Relaxed structures: P63/mmc MoS2(0001) on F-43m InP(110)

11 cells of MoS2(0001) on 4 of InP(110), with [5-4-10] along [1-10]; the film is strained by +4.3% and −2.2% in the plane and +0.1% along its normal. The learned potential PET-MAD placed the film on the substrate, for up to three pairs of terminations. DFT then relaxed up to 6 Å on each side of the interface, with the rest of the substrate held and the rest of the film rigid, and the same atoms of each slab alone.

The interface (44 In, 44 Mo, 44 P and 88 S atoms), relaxed in r2SCAN+rVV10:
220
Lattice="8.3241 0 0 0 11.772 0 0 0 60.48" pbc="T T F"
P 2.079 4.235 7.351
P 6.241 4.235 7.351
P 2.079 10.121 7.351
P 6.241 10.121 7.351
In 4.16 5.468 8.012
In 8.322 5.468 8.012
In 4.16 11.354 8.012
In 8.322 11.354 8.012
In 2.084 2.93 9.571
In 6.246 2.93 9.571
In 2.084 8.816 9.571
In 6.246 8.816 9.571
P 0.002 1.466 9.671
P 4.164 1.466 9.671
P 0.002 7.352 9.671
P 4.164 7.352 9.671
P 2.082 4.383 11.705
P 6.244 4.383 11.705
P 2.082 10.269 11.705
P 6.244 10.269 11.705
In 0.002 5.865 11.765
In 4.164 5.865 11.765
In 0.002 11.752 11.765
In 4.164 11.752 11.765
P 0 1.472 13.811
P 4.162 1.472 13.811
In 2.081 2.943 13.811
In 6.243 2.943 13.811
P 0 7.358 13.811
P 4.162 7.358 13.811
In 2.081 8.829 13.811
In 6.243 8.829 13.811
In 0 0 15.892
In 4.162 0 15.892
P 2.081 4.415 15.892
P 6.243 4.415 15.892
In 0 5.886 15.892
In 4.162 5.886 15.892
P 2.081 10.3 15.892
P 6.243 10.3 15.892
P 0 1.472 17.973
P 4.162 1.472 17.973
In 2.081 2.943 17.973
In 6.243 2.943 17.973
P 0 7.358 17.973
P 4.162 7.358 17.973
In 2.081 8.829 17.973
In 6.243 8.829 17.973
In 0 0 20.054
In 4.162 0 20.054
P 2.081 4.415 20.054
P 6.243 4.415 20.054
In 0 5.886 20.054
In 4.162 5.886 20.054
P 2.081 10.3 20.054
P 6.243 10.3 20.054
P 0 1.472 22.135
P 4.162 1.472 22.135
In 2.081 2.943 22.135
In 6.243 2.943 22.135
P 0 7.358 22.135
P 4.162 7.358 22.135
In 2.081 8.829 22.135
In 6.243 8.829 22.135
In 0.005 0.004 24.202
P 2.075 4.383 24.238
P 6.236 4.389 24.233
In 4.153 5.863 24.185
In 8.32 5.865 24.19
P 2.079 10.291 24.222
P 6.247 10.302 24.212
In 4.159 11.768 24.199
P 4.16 7.389 26.245
P 4.156 1.464 26.305
P 8.317 1.484 26.305
P 8.318 7.366 26.269
In 2.067 8.842 26.343
In 6.244 8.847 26.321
In 2.085 2.952 26.385
In 6.232 2.95 26.37
In 4.199 5.544 27.942
In 0.017 5.511 27.972
In 4.125 11.367 28
In 8.28 11.376 27.983
P 2.125 4.29 28.564
P 6.254 4.257 28.565
P 2.03 10.104 28.562
P 6.212 10.079 28.556
S 0.742 0.077 31.573
S 3.783 1.134 31.563
S 6.805 2.203 31.575
S 1.491 3.263 31.588
S 4.527 4.346 31.569
S 7.571 5.427 31.564
S 2.265 6.498 31.56
S 5.293 7.57 31.563
S 0 8.639 31.561
S 3.044 9.697 31.592
S 6.042 10.786 31.613
Mo 5.561 0.793 33.138
Mo 0.26 1.859 33.135
Mo 3.283 2.928 33.113
Mo 6.318 3.998 33.105
Mo 1.025 5.065 33.111
Mo 4.049 6.139 33.108
Mo 7.08 7.213 33.108
Mo 1.784 8.284 33.115
Mo 4.813 9.351 33.138
Mo 7.831 10.418 33.123
Mo 2.536 11.484 33.114
S 4.533 4.352 34.65
S 7.563 5.422 34.647
S 0.754 0.064 34.663
S 3.767 1.142 34.66
S 6.8 2.225 34.67
S 1.508 3.286 34.667
S 2.267 6.491 34.651
S 5.298 7.55 34.658
S 8.322 8.627 34.657
S 3.021 9.702 34.669
S 6.055 10.775 34.681
S 5.612 0.816 37.769
S 0.315 1.886 37.769
S 3.342 2.956 37.769
S 6.369 4.026 37.769
S 1.072 5.097 37.769
S 4.099 6.167 37.769
S 7.126 7.237 37.769
S 1.829 8.307 37.769
S 4.856 9.377 37.769
S 7.883 10.447 37.769
S 2.586 11.518 37.769
Mo 0.802 0.099 39.316
Mo 3.829 1.169 39.316
Mo 6.856 2.239 39.316
Mo 1.559 3.31 39.316
Mo 4.585 4.38 39.316
Mo 7.612 5.45 39.316
Mo 2.315 6.52 39.316
Mo 5.342 7.59 39.316
Mo 0.045 8.661 39.316
Mo 3.072 9.731 39.316
Mo 6.099 10.801 39.316
S 5.61 0.815 40.864
S 0.313 1.885 40.864
S 3.34 2.955 40.864
S 6.367 4.026 40.864
S 1.07 5.096 40.864
S 4.097 6.166 40.864
S 7.124 7.236 40.864
S 1.827 8.306 40.864
S 4.854 9.376 40.864
S 7.88 10.447 40.864
S 2.583 11.517 40.864
S 0.802 0.093 43.981
S 3.829 1.163 43.981
S 6.856 2.233 43.981
S 1.559 3.303 43.981
S 4.585 4.374 43.981
S 7.612 5.444 43.981
S 2.315 6.514 43.981
S 5.342 7.584 43.981
S 0.045 8.654 43.981
S 3.072 9.725 43.981
S 6.099 10.795 43.981
Mo 5.613 0.81 45.527
Mo 0.316 1.88 45.527
Mo 3.343 2.951 45.527
Mo 6.37 4.021 45.527
Mo 1.072 5.091 45.527
Mo 4.099 6.161 45.527
Mo 7.126 7.231 45.527
Mo 1.829 8.302 45.527
Mo 4.856 9.372 45.527
Mo 7.883 10.442 45.527
Mo 2.586 11.512 45.527
S 0.803 0.094 47.074
S 3.83 1.164 47.074
S 6.857 2.234 47.074
S 1.56 3.304 47.074
S 4.587 4.374 47.074
S 7.614 5.445 47.074
S 2.316 6.515 47.074
S 5.343 7.585 47.074
S 0.046 8.655 47.074
S 3.073 9.725 47.074
S 6.1 10.796 47.074
S 5.628 0.817 50.128
S 0.331 1.887 50.128
S 3.358 2.958 50.128
S 6.385 4.028 50.128
S 1.088 5.098 50.128
S 4.115 6.168 50.128
S 7.142 7.238 50.128
S 1.845 8.309 50.128
S 4.872 9.379 50.128
S 7.899 10.449 50.128
S 2.602 11.519 50.128
Mo 0.816 0.102 51.676
Mo 3.843 1.172 51.676
Mo 6.87 2.242 51.676
Mo 1.573 3.312 51.676
Mo 4.6 4.383 51.676
Mo 7.627 5.453 51.676
Mo 2.329 6.523 51.676
Mo 5.356 7.593 51.676
Mo 0.059 8.663 51.676
Mo 3.086 9.733 51.676
Mo 6.113 10.804 51.676
S 5.626 0.817 53.222
S 0.329 1.887 53.222
S 3.356 2.957 53.222
S 6.383 4.027 53.222
S 1.086 5.098 53.222
S 4.113 6.168 53.222
S 7.14 7.238 53.222
S 1.842 8.308 53.222
S 4.869 9.379 53.222
S 7.896 10.449 53.222
S 2.599 11.519 53.222

The strained slab of P63/mmc MoS2(0001) alone (44 Mo and 88 S atoms), relaxed in r2SCAN+rVV10:
132
Lattice="8.3241 0 0 0 11.772 0 0 0 35.84" pbc="T T F"
S 0.747 0.066 7.106
S 3.774 1.136 7.106
S 6.801 2.207 7.106
S 1.504 3.277 7.106
S 4.531 4.347 7.106
S 7.558 5.417 7.106
S 2.261 6.487 7.106
S 5.288 7.558 7.106
S 8.314 8.628 7.106
S 3.017 9.698 7.106
S 6.044 10.768 7.106
Mo 5.558 0.784 8.649
Mo 0.261 1.854 8.649
Mo 3.288 2.924 8.649
Mo 6.315 3.994 8.649
Mo 1.018 5.064 8.649
Mo 4.045 6.135 8.649
Mo 7.072 7.205 8.649
Mo 1.774 8.275 8.649
Mo 4.801 9.345 8.649
Mo 7.828 10.415 8.649
Mo 2.531 11.486 8.649
S 0.747 0.066 10.192
S 3.774 1.136 10.192
S 6.801 2.206 10.192
S 1.504 3.276 10.192
S 4.531 4.346 10.192
S 7.558 5.417 10.192
S 2.261 6.487 10.192
S 5.288 7.557 10.192
S 8.315 8.627 10.192
S 3.017 9.697 10.192
S 6.044 10.768 10.192
S 5.566 0.791 13.267
S 0.269 1.861 13.267
S 3.296 2.931 13.267
S 6.323 4.001 13.267
S 1.026 5.071 13.267
S 4.053 6.142 13.267
S 7.08 7.212 13.267
S 1.783 8.282 13.267
S 4.81 9.352 13.267
S 7.836 10.422 13.267
S 2.539 11.492 13.267
Mo 0.756 0.074 14.815
Mo 3.783 1.144 14.815
Mo 6.809 2.214 14.815
Mo 1.512 3.284 14.815
Mo 4.539 4.355 14.815
Mo 7.566 5.425 14.815
Mo 2.269 6.495 14.815
Mo 5.296 7.565 14.815
Mo 8.323 8.635 14.815
Mo 3.026 9.706 14.815
Mo 6.053 10.776 14.815
S 5.564 0.79 16.363
S 0.267 1.86 16.363
S 3.294 2.93 16.363
S 6.321 4 16.363
S 1.024 5.07 16.363
S 4.051 6.141 16.363
S 7.078 7.211 16.363
S 1.78 8.281 16.363
S 4.807 9.351 16.363
S 7.834 10.421 16.363
S 2.537 11.492 16.363
S 0.756 0.068 19.479
S 3.783 1.138 19.479
S 6.809 2.208 19.479
S 1.512 3.278 19.479
S 4.539 4.348 19.479
S 7.566 5.418 19.479
S 2.269 6.489 19.479
S 5.296 7.559 19.479
S 8.323 8.629 19.479
S 3.026 9.699 19.479
S 6.053 10.77 19.479
Mo 5.567 0.785 21.025
Mo 0.27 1.855 21.025
Mo 3.296 2.925 21.025
Mo 6.324 3.996 21.025
Mo 1.026 5.066 21.025
Mo 4.053 6.136 21.025
Mo 7.08 7.206 21.025
Mo 1.783 8.276 21.025
Mo 4.81 9.347 21.025
Mo 7.837 10.417 21.025
Mo 2.54 11.487 21.025
S 0.757 0.069 22.572
S 3.784 1.139 22.572
S 6.811 2.209 22.572
S 1.514 3.279 22.572
S 4.54 4.349 22.572
S 7.567 5.419 22.572
S 2.27 6.49 22.572
S 5.297 7.56 22.572
S 0 8.63 22.572
S 3.027 9.7 22.572
S 6.054 10.77 22.572
S 5.582 0.792 25.626
S 0.285 1.862 25.626
S 3.312 2.932 25.626
S 6.339 4.003 25.626
S 1.042 5.073 25.626
S 4.069 6.143 25.626
S 7.096 7.213 25.626
S 1.799 8.283 25.626
S 4.826 9.354 25.626
S 7.852 10.424 25.626
S 2.555 11.494 25.626
Mo 0.77 0.077 27.174
Mo 3.797 1.147 27.174
Mo 6.824 2.217 27.174
Mo 1.527 3.287 27.174
Mo 4.553 4.357 27.174
Mo 7.58 5.428 27.174
Mo 2.283 6.498 27.174
Mo 5.31 7.568 27.174
Mo 0.013 8.638 27.174
Mo 3.04 9.708 27.174
Mo 6.067 10.778 27.174
S 5.58 0.792 28.721
S 0.283 1.862 28.721
S 3.31 2.932 28.721
S 6.337 4.002 28.721
S 1.04 5.073 28.721
S 4.066 6.143 28.721
S 7.093 7.213 28.721
S 1.796 8.283 28.721
S 4.823 9.353 28.721
S 7.85 10.423 28.721
S 2.553 11.494 28.721
